Relaxed surfaces of RhPd2 (P-3m1)

Miller indices refer to the conventional cell with roughly a = 2.7 Å, c = 6.8 Å. A slab's termination, or an adsorbate's site, needn't be the most stable one. Unless it was free, the lattice is the bulk crystal's, which may come from another functional.

A (0001) slab (4 Pd and 2 Rh atoms, net moment 2.1 μB), relaxed in RPBE:
6
Lattice="2.783 0 0 -1.3915 2.4102 0 0 0 25.6692" pbc="T T F"
Pd 1.392 0.803 7.173
Rh 0 0 9.429
Pd 0 1.607 11.664
Pd 1.392 0.803 14.005
Rh 0 0 16.24
Pd 0 1.607 18.496

A (0001) slab with H added as an adsorbate (1 H, 16 Pd and 8 Rh atoms, net moment 6.6 μB), relaxed in RPBE with the first 16 atoms held:
25
Lattice="5.5661 0 0 -2.783 4.8204 0 0 0 25.6692" pbc="T T F"
Pd 1.392 0.803 5.923
Pd 4.175 0.803 5.923
Pd 0 3.214 5.923
Pd 2.783 3.214 5.923
Rh 0 0 8.179
Rh 2.783 0 8.179
Rh -1.392 2.41 8.179
Rh 1.392 2.41 8.179
Pd 0 1.607 10.414
Pd 2.783 1.607 10.414
Pd -1.392 4.017 10.414
Pd 1.392 4.017 10.414
Pd 1.392 0.803 12.755
Pd 4.175 0.803 12.755
Pd 0 3.214 12.755
Pd 2.783 3.214 12.755
Rh 0 0 15.01
Rh 2.783 0 14.986
Rh -1.391 2.41 14.986
Rh 1.391 2.41 14.986
Pd 2.783 1.607 17.236
Pd 0 1.596 17.267
Pd -1.401 4.022 17.267
Pd 1.401 4.022 17.267
H 0 3.214 18.131

A (0001) slab with H added as an adsorbate (1 H, 16 Pd and 8 Rh atoms, net moment 6.6 μB), relaxed in RPBE with the first 16 atoms held:
25
Lattice="5.5661 0 0 -2.783 4.8204 0 0 0 25.6692" pbc="T T F"
Pd 1.392 0.803 5.923
Pd 4.175 0.803 5.923
Pd 0 3.214 5.923
Pd 2.783 3.214 5.923
Rh 0 0 8.179
Rh 2.783 0 8.179
Rh -1.392 2.41 8.179
Rh 1.392 2.41 8.179
Pd 0 1.607 10.414
Pd 2.783 1.607 10.414
Pd -1.392 4.017 10.414
Pd 1.392 4.017 10.414
Pd 1.392 0.803 12.755
Pd 4.175 0.803 12.755
Pd 0 3.214 12.755
Pd 2.783 3.214 12.755
Rh 0 0 14.99
Rh -1.384 2.414 14.988
Rh 1.384 2.414 14.988
Rh 0 4.812 14.988
Pd 2.783 1.607 17.204
Pd 0 1.617 17.283
Pd -1.383 4.012 17.283
Pd 1.383 4.012 17.283
H 0 0 18.132
